Relaxed structures from a DFT study of Mo(C2H4)Cl4 adsorbed on Mo(110)

They can include metastable forms and reference structures, such as a clean host or a free molecule. Learned potentials proposed many of the starting structures, and made any amorphous part.

A slab (C2Cl4H4Mo65), relaxed in rev-vdW-DF2 with the first 32 atoms held:
75
Lattice="10.9074 0 0 -3.6358 10.2836 0 0 0 25" pbc="T T F"
Mo 0 0 6
Mo 2.727 0 6
Mo 5.454 0 6
Mo 8.181 0 6
Mo -0.909 2.571 6
Mo 1.818 2.571 6
Mo 4.545 2.571 6
Mo 7.272 2.571 6
Mo -1.818 5.142 6
Mo 0.909 5.142 6
Mo 3.636 5.142 6
Mo 6.363 5.142 6
Mo -2.727 7.713 6
Mo 0 7.713 6
Mo 2.727 7.713 6
Mo 5.454 7.713 6
Mo 0.909 1.285 8.226
Mo 3.636 1.285 8.226
Mo 6.363 1.285 8.226
Mo 9.089 1.285 8.226
Mo 0 3.856 8.226
Mo 2.727 3.856 8.226
Mo 5.454 3.856 8.226
Mo 8.181 3.856 8.226
Mo -0.909 6.427 8.226
Mo 1.818 6.427 8.226
Mo 4.545 6.427 8.226
Mo 7.272 6.427 8.226
Mo -1.818 8.998 8.226
Mo 0.909 8.998 8.226
Mo 3.636 8.998 8.226
Mo 6.363 8.998 8.226
Mo 7.275 2.588 10.441
Mo 5.444 0.022 10.459
Mo 8.169 0.004 10.469
Mo -0.905 2.568 10.452
Mo 1.841 2.57 10.476
Mo 4.552 2.589 10.454
Mo 0.908 5.139 10.483
Mo 6.356 5.146 10.473
Mo 9.079 5.135 10.453
Mo 3.628 5.153 10.469
Mo -0.016 7.698 10.456
Mo 2.738 7.704 10.46
Mo 5.443 7.714 10.463
Mo 8.168 7.701 10.455
Mo -3.631 10.276 10.475
Mo -0.908 10.278 10.472
Mo 0.808 1.298 12.628
Mo 6.338 1.329 12.627
Mo 9.065 1.317 12.581
Mo -0.002 3.808 12.596
Mo 5.474 3.868 12.573
Mo 8.178 3.86 12.601
Mo -0.961 6.445 12.645
Mo 4.512 6.445 12.619
Mo 7.284 6.42 12.593
Mo 0.911 8.983 12.563
Mo 3.699 8.966 12.646
Mo 6.314 9.002 12.61
Mo 3.666 1.324 12.698
Mo 2.685 3.877 12.65
Mo 1.856 6.375 12.659
Mo -1.767 8.976 12.672
Cl 2.435 10.027 14.627
Cl 0.409 7.217 14.699
Mo -0.232 9.829 14.742
Cl -2.782 10.028 14.705
Cl 3.259 1.999 15.09
H -1.271 8.43 17.026
H 1.225 8.7 17.003
C -0.807 9.419 17.04
C 0.561 9.566 17.017
H 4.66 0.242 17.256
H -1.457 10.254 17.307

A slab (C2Cl4H4Mo65), relaxed in rev-vdW-DF2 with the first 32 atoms held:
75
Lattice="10.9074 0 0 -3.6358 10.2836 0 0 0 25" pbc="T T F"
Mo 0 0 6
Mo 2.727 0 6
Mo 5.454 0 6
Mo 8.181 0 6
Mo -0.909 2.571 6
Mo 1.818 2.571 6
Mo 4.545 2.571 6
Mo 7.272 2.571 6
Mo -1.818 5.142 6
Mo 0.909 5.142 6
Mo 3.636 5.142 6
Mo 6.363 5.142 6
Mo -2.727 7.713 6
Mo 0 7.713 6
Mo 2.727 7.713 6
Mo 5.454 7.713 6
Mo 0.909 1.285 8.226
Mo 3.636 1.285 8.226
Mo 6.363 1.285 8.226
Mo 9.089 1.285 8.226
Mo 0 3.856 8.226
Mo 2.727 3.856 8.226
Mo 5.454 3.856 8.226
Mo 8.181 3.856 8.226
Mo -0.909 6.427 8.226
Mo 1.818 6.427 8.226
Mo 4.545 6.427 8.226
Mo 7.272 6.427 8.226
Mo -1.818 8.998 8.226
Mo 0.909 8.998 8.226
Mo 3.636 8.998 8.226
Mo 6.363 8.998 8.226
Mo 5.46 0.021 10.447
Mo 7.266 2.554 10.444
Mo -2.711 7.718 10.446
Mo 0.022 7.74 10.438
Mo 2.744 0.014 10.452
Mo 1.793 2.578 10.455
Mo 4.527 2.579 10.482
Mo 9.986 2.575 10.475
Mo 3.627 5.142 10.475
Mo 6.35 5.113 10.466
Mo 9.075 5.135 10.468
Mo 0.912 5.15 10.458
Mo 2.733 7.725 10.469
Mo 5.461 7.717 10.458
Mo -3.63 10.273 10.473
Mo 4.558 10.269 10.469
Mo 3.633 1.244 12.599
Mo 9.12 1.246 12.619
Mo 0.934 1.277 12.587
Mo 6.33 1.283 12.581
Mo 5.5 3.768 12.647
Mo 1.846 6.437 12.632
Mo 4.463 6.437 12.636
Mo -0.834 6.48 12.584
Mo -1.862 9.025 12.614
Mo 0.863 9.025 12.629
Mo 3.661 8.973 12.602
Mo 0.02 3.824 12.687
Mo 2.631 3.893 12.654
Mo 8.097 3.857 12.675
Mo 7.264 6.425 12.651
Mo 6.309 9.025 12.668
Cl 4.196 4.702 14.555
Mo 8.653 5.535 14.557
Cl 0.712 7.404 14.617
Cl 7.745 8.044 14.655
Cl 9.467 3.201 14.755
H 6.457 5.921 16.348
H 7.091 4.191 16.508
C 7.316 5.259 16.489
C 8.535 5.75 16.925
H -2.239 6.81 17.151
H -1.597 5.075 17.296

A slab (C2Cl4H4Mo65), relaxed in rev-vdW-DF2 with the first 32 atoms held:
75
Lattice="10.9074 0 0 -3.6358 10.2836 0 0 0 25" pbc="T T F"
Mo 0 0 6
Mo 2.727 0 6
Mo 5.454 0 6
Mo 8.181 0 6
Mo -0.909 2.571 6
Mo 1.818 2.571 6
Mo 4.545 2.571 6
Mo 7.272 2.571 6
Mo -1.818 5.142 6
Mo 0.909 5.142 6
Mo 3.636 5.142 6
Mo 6.363 5.142 6
Mo -2.727 7.713 6
Mo 0 7.713 6
Mo 2.727 7.713 6
Mo 5.454 7.713 6
Mo 0.909 1.285 8.226
Mo 3.636 1.285 8.226
Mo 6.363 1.285 8.226
Mo 9.089 1.285 8.226
Mo 0 3.856 8.226
Mo 2.727 3.856 8.226
Mo 5.454 3.856 8.226
Mo 8.181 3.856 8.226
Mo -0.909 6.427 8.226
Mo 1.818 6.427 8.226
Mo 4.545 6.427 8.226
Mo 7.272 6.427 8.226
Mo -1.818 8.998 8.226
Mo 0.909 8.998 8.226
Mo 3.636 8.998 8.226
Mo 6.363 8.998 8.226
Mo 2.723 7.695 10.441
Mo -0.001 0.006 10.472
Mo 2.722 0.008 10.475
Mo -0.893 2.585 10.456
Mo 1.831 2.582 10.455
Mo 4.555 2.57 10.463
Mo 7.261 2.58 10.459
Mo -1.817 5.145 10.483
Mo 0.92 5.148 10.453
Mo 3.642 5.138 10.473
Mo 6.37 5.13 10.469
Mo -0.004 7.716 10.452
Mo 5.447 7.695 10.454
Mo 8.158 7.713 10.476
Mo 1.829 10.28 10.469
Mo 4.554 10.261 10.458
Mo 3.684 1.282 12.61
Mo 6.3 1.317 12.646
Mo 9.087 1.3 12.563
Mo 0.052 3.838 12.645
Mo 5.487 3.838 12.619
Mo 2.714 3.863 12.593
Mo 1.821 6.424 12.602
Mo 4.525 6.417 12.573
Mo -0.908 6.477 12.596
Mo -1.717 8.985 12.628
Mo 0.934 8.966 12.581
Mo 3.659 8.954 12.627
Mo 0.858 1.308 12.673
Mo 8.142 3.909 12.66
Mo 7.314 6.406 12.651
Mo 6.333 8.96 12.697
Cl 7.563 0.255 14.627
Cl 1.875 0.257 14.705
Mo 10.232 0.451 14.74
Cl 9.588 3.064 14.7
Cl 6.743 8.279 15.087
C 9.438 0.709 17.018
C -0.102 0.86 17.041
H 8.771 1.572 17.004
H 0.359 1.851 17.027
H 0.549 0.026 17.31
H 5.342 10.032 17.257

A slab (C2Cl4H4Mo65), relaxed in rev-vdW-DF2 with the first 32 atoms held:
75
Lattice="10.9074 0 0 -3.6358 10.2836 0 0 0 25" pbc="T T F"
Mo 0 0 6
Mo 2.727 0 6
Mo 5.454 0 6
Mo 8.181 0 6
Mo -0.909 2.571 6
Mo 1.818 2.571 6
Mo 4.545 2.571 6
Mo 7.272 2.571 6
Mo -1.818 5.142 6
Mo 0.909 5.142 6
Mo 3.636 5.142 6
Mo 6.363 5.142 6
Mo -2.727 7.713 6
Mo 0 7.713 6
Mo 2.727 7.713 6
Mo 5.454 7.713 6
Mo 0.909 1.285 8.226
Mo 3.636 1.285 8.226
Mo 6.363 1.285 8.226
Mo 9.089 1.285 8.226
Mo 0 3.856 8.226
Mo 2.727 3.856 8.226
Mo 5.454 3.856 8.226
Mo 8.181 3.856 8.226
Mo -0.909 6.427 8.226
Mo 1.818 6.427 8.226
Mo 4.545 6.427 8.226
Mo 7.272 6.427 8.226
Mo -1.818 8.998 8.226
Mo 0.909 8.998 8.226
Mo 3.636 8.998 8.226
Mo 6.363 8.998 8.226
Mo -0.924 10.274 10.441
Mo 5.446 0.009 10.469
Mo 8.176 0.009 10.463
Mo 10.901 0.005 10.473
Mo 1.803 2.559 10.454
Mo 4.521 2.572 10.458
Mo 7.284 2.564 10.46
Mo 9.985 2.574 10.469
Mo -1.815 5.144 10.483
Mo 0.917 5.12 10.476
Mo 3.642 5.143 10.472
Mo 6.371 5.162 10.456
Mo -2.724 7.725 10.453
Mo 0.004 7.71 10.452
Mo 2.736 7.711 10.475
Mo 5.46 7.728 10.455
Mo 6.413 1.237 12.646
Mo 0.905 1.263 12.573
Mo 3.587 1.293 12.627
Mo 9.062 1.311 12.619
Mo 5.469 3.859 12.563
Mo -0.863 6.445 12.596
Mo 1.772 6.518 12.628
Mo 7.237 6.47 12.645
Mo -1.822 9 12.601
Mo 0.871 9.011 12.581
Mo 3.617 9.043 12.609
Mo 6.373 8.989 12.593
Mo 2.702 3.815 12.697
Mo 8.243 3.838 12.66
Mo -0.034 3.889 12.652
Mo 4.582 6.386 12.673
Cl 4.992 2.071 14.627
Mo 4.285 4.652 14.742
Cl 6.962 4.919 14.7
Cl 3.252 6.989 14.706
Cl 1.921 3.973 15.086
H 5.833 3.651 17.004
C 4.795 3.986 17.018
C 4.474 5.324 17.044
H 5.25 6.093 17.032
H 4.046 3.227 17.254
H 3.469 5.656 17.31

A slab (C2Cl4H4Mo65), relaxed in rev-vdW-DF2 with the first 32 atoms held:
75
Lattice="10.9074 0 0 -3.6358 10.2836 0 0 0 25" pbc="T T F"
Mo 0 0 6
Mo 2.727 0 6
Mo 5.454 0 6
Mo 8.181 0 6
Mo -0.909 2.571 6
Mo 1.818 2.571 6
Mo 4.545 2.571 6
Mo 7.272 2.571 6
Mo -1.818 5.142 6
Mo 0.909 5.142 6
Mo 3.636 5.142 6
Mo 6.363 5.142 6
Mo -2.727 7.713 6
Mo 0 7.713 6
Mo 2.727 7.713 6
Mo 5.454 7.713 6
Mo 0.909 1.285 8.226
Mo 3.636 1.285 8.226
Mo 6.363 1.285 8.226
Mo 9.089 1.285 8.226
Mo 0 3.856 8.226
Mo 2.727 3.856 8.226
Mo 5.454 3.856 8.226
Mo 8.181 3.856 8.226
Mo -0.909 6.427 8.226
Mo 1.818 6.427 8.226
Mo 4.545 6.427 8.226
Mo 7.272 6.427 8.226
Mo -1.818 8.998 8.226
Mo 0.909 8.998 8.226
Mo 3.636 8.998 8.226
Mo 6.363 8.998 8.226
Mo 4.55 2.585 10.447
Mo -0.901 10.282 10.45
Mo 5.444 0.013 10.457
Mo 1.823 2.588 10.465
Mo 7.288 2.564 10.481
Mo 9.995 2.567 10.471
Mo -1.803 5.142 10.468
Mo 3.648 5.146 10.465
Mo 6.375 5.138 10.455
Mo 0.915 5.155 10.462
Mo -0.009 7.719 10.451
Mo 2.724 7.715 10.48
Mo 5.455 7.695 10.461
Mo 8.175 7.706 10.455
Mo 4.534 10.276 10.464
Mo 7.244 10.272 10.467
Mo 3.67 1.248 12.634
Mo 0.901 1.277 12.558
Mo 6.302 1.279 12.583
Mo 2.773 3.833 12.636
Mo 5.419 3.873 12.611
Mo 8.119 3.904 12.633
Mo 4.558 6.415 12.594
Mo 7.264 6.434 12.618
Mo -0.914 6.462 12.601
Mo 1.802 6.463 12.571
Mo -1.759 8.985 12.624
Mo 0.934 8.973 12.614
Mo 3.612 8.997 12.569
Mo 6.405 8.971 12.628
Mo -0.008 3.884 12.695
Mo 9.093 1.297 12.772
Cl 2.095 0.547 14.625
Mo -0.111 2.013 14.829
Cl 8.405 2.749 14.827
Cl 1.355 4.037 14.832
Cl 5.947 10.094 14.9
C 0.668 1.626 17.089
H 1.666 2.066 17.131
H 0.61 0.546 17.238
C -0.46 2.412 17.166
H -0.392 3.498 17.262
H 9.471 1.973 17.377
